Relaxed structures from a DFT study of an N vacancy near the interface of Si3N4 on the polar faces of GaN

They can include metastable forms and reference structures, such as a clean host or a free molecule. Learned potentials proposed many of the starting structures, and made any amorphous part.

A reaction's end (Ga75H23N145Si50, charge +1), relaxed in HSE06:
293
Lattice="11.4786 0 0 -0.4415 11.4701 0 -0.2932 -0.2245 23.9293" pbc="T T T"
H 7.26 10.285 0.017
N 10.172 1.224 0.45
N 0.043 6.618 0.547
N 9.193 4.397 0.686
N 7.007 1.956 0.816
N 3.859 2.707 0.832
N 0.777 3.554 0.839
N 6.148 4.974 0.76
N 2.174 8.848 0.841
N 10.548 9.626 0.794
N 4.327 11.076 0.769
N 1.696 0.422 0.854
N 3.066 5.767 0.886
N 8.315 7.349 0.933
N 5.274 8.069 0.901
N 7.428 10.391 1.005
Ga 8.749 2.493 1.258
Ga 9.239 10.96 1.322
Ga 3.389 0.892 1.444
Ga 0.415 1.67 1.365
Ga 5.706 3.166 1.409
Ga 10.962 4.862 1.418
Ga 4.763 6.251 1.418
Ga 1.791 7.02 1.374
Ga 10.144 7.831 1.356
Ga 0.848 10.174 1.396
Ga 6.546 0.261 1.453
Ga 2.595 4.071 1.467
Ga 7.857 5.554 1.463
Ga 3.925 9.329 1.492
Ga 7.007 8.606 1.564
N 0.354 1.731 3.341
N 8.799 2.496 3.276
N 10.966 4.822 3.34
N 10.104 7.836 3.319
N 9.218 10.927 3.303
N 6.534 0.184 3.405
N 3.476 0.937 3.398
N 5.654 3.252 3.37
N 2.568 3.989 3.409
N 7.875 5.54 3.385
N 4.815 6.306 3.391
N 1.688 7.079 3.358
N 3.907 9.354 3.413
N 0.812 10.113 3.369
N 7.002 8.602 3.469
Ga 1.682 0.441 3.983
Ga 10.09 1.226 3.993
Ga 7.011 1.986 3.954
Ga 3.899 2.722 4.023
Ga 0.8 3.499 3.998
Ga 9.21 4.258 3.985
Ga 6.101 5.019 4.021
Ga 3.02 5.795 3.978
Ga -0.056 6.59 4.02
Ga 8.349 7.324 4.021
Ga 2.118 8.851 4.022
Ga 10.527 9.636 3.979
Ga 7.454 10.416 4.011
Ga 5.226 8.074 4.057
Ga 4.341 11.147 4.053
N 6.996 1.974 5.929
N 9.203 4.264 5.941
N 3.003 5.794 5.948
N 10.515 9.634 5.943
N 1.674 0.446 5.961
N 10.081 1.21 5.959
N 3.887 2.73 5.976
N 0.794 3.5 5.957
N 6.102 5.021 5.967
N -0.083 6.572 5.969
N 8.329 7.332 5.967
N 5.212 8.085 5.995
N 2.113 8.863 5.974
N 7.442 10.4 5.967
N 4.329 11.148 5.999
Ga 6.545 0.197 6.592
Ga 3.431 0.953 6.616
Ga 0.367 1.72 6.621
Ga 8.75 2.478 6.579
Ga 5.658 3.227 6.581
Ga 2.562 4.011 6.594
Ga 10.967 4.778 6.593
Ga 7.87 5.54 6.565
Ga 4.764 6.287 6.589
Ga 1.694 7.074 6.595
Ga 10.088 7.866 6.604
Ga 6.989 8.611 6.577
Ga 3.876 9.361 6.606
Ga 0.793 10.141 6.619
Ga 9.204 10.899 6.609
N 8.737 2.48 8.536
N 5.641 3.216 8.535
N 7.856 5.55 8.512
N 4.753 6.274 8.54
N 1.682 7.078 8.544
N 6.97 8.61 8.532
N 3.86 9.346 8.549
N 6.524 0.181 8.559
N 3.42 0.952 8.575
N 0.366 1.717 8.6
N 2.552 4.006 8.557
N 10.97 4.783 8.553
N 10.079 7.892 8.564
N 0.786 10.139 8.599
N 9.194 10.894 8.577
Ga 9.186 4.278 9.116
Ga 6.089 4.998 9.128
Ga 8.309 7.34 9.123
Ga 5.195 8.067 9.12
Ga 10.065 1.215 9.19
Ga 6.97 1.965 9.177
Ga 3.87 2.736 9.205
Ga 0.81 3.502 9.239
Ga 2.977 5.787 9.193
Ga -0.086 6.592 9.151
Ga 2.101 8.85 9.219
Ga 7.42 10.388 9.174
Ga 4.293 11.129 9.165
Ga 1.682 0.432 9.281
Ga 10.52 9.663 9.287
N 9.175 4.309 11.05
N 10.037 1.225 11.136
N 6.086 4.957 11.08
N 2.952 5.792 11.145
N -0.114 6.634 11.086
N 8.302 7.353 11.063
N 5.187 8.026 11.062
N 4.248 11.076 11.107
N 6.967 1.946 11.151
N 3.86 2.741 11.166
N 0.793 3.52 11.242
N 2.097 8.826 11.185
N 7.403 10.38 11.152
N 1.688 0.418 11.274
N 10.518 9.719 11.35
Ga 7.819 5.559 11.637
Ga 6.93 8.583 11.645
Ga 6.446 0.142 11.697
Ga 8.746 2.536 11.699
Ga 10.93 4.855 11.655
Ga 4.749 6.225 11.682
Ga 3.881 9.27 11.731
Ga 5.631 3.192 11.76
Ga 1.631 7.047 11.825
Ga 10.045 7.89 11.762
Ga 3.466 0.95 11.852
Ga 0.322 1.704 11.853
Ga 2.57 4.037 11.92
Ga 9.1 10.988 11.86
Ga 0.894 10.103 12.02
H 3.786 1.103 13.447
H 0.173 1.518 13.396
N 6.093 -0.028 13.532
N 6.873 8.235 13.545
N 8.937 2.919 13.561
N 10.742 5.207 13.598
N 7.983 5.663 13.583
N 4.959 6.058 13.579
N 1.312 7.156 13.743
N 9.847 7.781 13.734
N 3.975 8.657 13.741
N 2.924 4.238 13.799
N 9.028 -0.027 13.948
N 5.558 3.098 13.851
Si 8.232 7.294 13.936
H -0.062 4.548 14.024
N 1.504 9.828 13.992
H 6.526 3.348 14.073
Si 9.124 4.535 14.075
H 4.204 9.586 14.122
Si 5.38 7.572 14.162
Si 4.531 4.598 14.349
Si -0.281 6.825 14.312
H 0.419 2.671 14.461
Si 2.304 8.348 14.505
H 9.311 10.944 14.499
Si 5.564 1.298 14.555
Si 6.948 11.17 14.595
Si 8.828 1.689 14.726
N 0.527 3.414 15.154
N 7.238 1.341 15.266
Si 2.169 3.872 15.275
Si 0.891 10.646 15.293
N 1.492 0.86 15.502
H 7.945 7.595 15.636
N 9.194 4.361 15.749
N 3.377 2.711 15.844
N 10.696 10.654 15.817
N 4.652 0.422 15.894
N 10.074 1.846 15.931
N 5.593 7.609 15.874
N 6.596 10.128 15.882
N 4.724 4.794 16.075
N -0.308 6.789 16.06
Si 10.592 3.472 16.176
N 2.736 8.067 16.201
H 9.327 8.577 16.191
Si -0.107 0.845 16.325
Si 3.014 1.154 16.29
H 9.102 5.18 16.336
N 1.98 5.211 16.413
Si 6.909 8.544 16.402
Si 4.308 7.904 16.903
N 1.416 10.195 16.939
Si 5.283 10.848 16.916
H 6.44 2.011 17.027
Si 4.557 3.301 16.971
Si 10.134 7.755 17.069
Si 3.478 5.352 17.202
Si 0.539 5.705 17.183
Si -0.216 10.32 17.437
N 4.279 9.546 17.538
N 11.065 4.209 17.617
Si 2.531 9.205 17.642
N 5.72 2.312 17.687
H 6.876 6.084 17.802
N 2.64 1.354 17.939
N 6.889 0.084 18.146
N -0.081 0.428 18.072
N 9.458 6.552 18.082
N 4.061 6.675 18.095
N 7.15 8.726 18.09
N 3.55 3.979 18.204
N 10.675 8.977 18.174
H 2.176 0.595 18.407
N 0.652 6.701 18.61
Si 7.994 6.046 18.764
Si 7.441 10.34 18.846
H 8.672 2.174 18.878
Si 2.715 2.724 18.949
Si 5.95 1.267 19.131
Si 10.076 3.893 19.062
N 9.64 2.226 19.169
N 8.391 4.474 19.301
Si 10.61 6.516 19.414
N 2.105 8.861 19.364
Si 10.386 0.719 19.468
N 9.042 10.668 19.507
Si 6.534 8.109 19.702
Si 4.301 6.264 19.82
Si 10.222 9.334 19.795
N 5.024 -0.07 19.937
N 1.339 3.029 19.968
Si 1.641 7.255 19.96
N 3.859 2.287 20.124
N 10.952 4.969 20.088
N 5.46 4.906 20.164
N 7.542 6.865 20.231
N 4.927 7.921 20.241
N 6.452 2.497 20.32
N 2.605 5.851 20.284
N 6.692 9.737 20.274
Si 7.141 4.086 20.409
N 9.945 7.777 20.364
N 2.184 0.316 20.5
Si 1.157 4.649 20.625
Si 1.761 10.065 20.642
Si 4.945 3.358 20.75
Si 3.82 0.728 20.796
Si 4.825 9.741 20.784
N 0.03 9.888 20.824
Si 1.172 1.599 21.057
N 11.028 0.943 21.16
H -0.3 10.72 21.32
Si 8.722 7.364 21.484
N 0.742 7.333 21.567
H 0.233 8.217 21.56
N 3.197 9.882 21.675
Si 7.303 10.091 21.892
N 8.404 0.278 22.133
N 7.391 4.31 22.155
N 0.796 4.813 22.328
N 8.227 8.742 22.315
N 4.559 3.622 22.405
N 9.567 6.015 22.368
N 5.581 10.152 22.37
H 7.597 0.814 22.466
N 4.118 0.932 22.469
Si 9.832 1.258 22.523
N 1.711 2.297 22.539
N 10.143 3.027 22.534
H 5.514 6.112 22.56
Si -0.143 6.217 22.657
Si 8.989 4.387 22.842
Si 5.815 4.716 22.939
Si 3.463 2.399 23.04
Si 0.404 3.337 23.048
Si 4.104 10.824 22.953
H 10.188 9.385 23.704
H 5.02 7.89 23.812
H 1.934 8.62 23.75
H 7.97 7.274 23.853
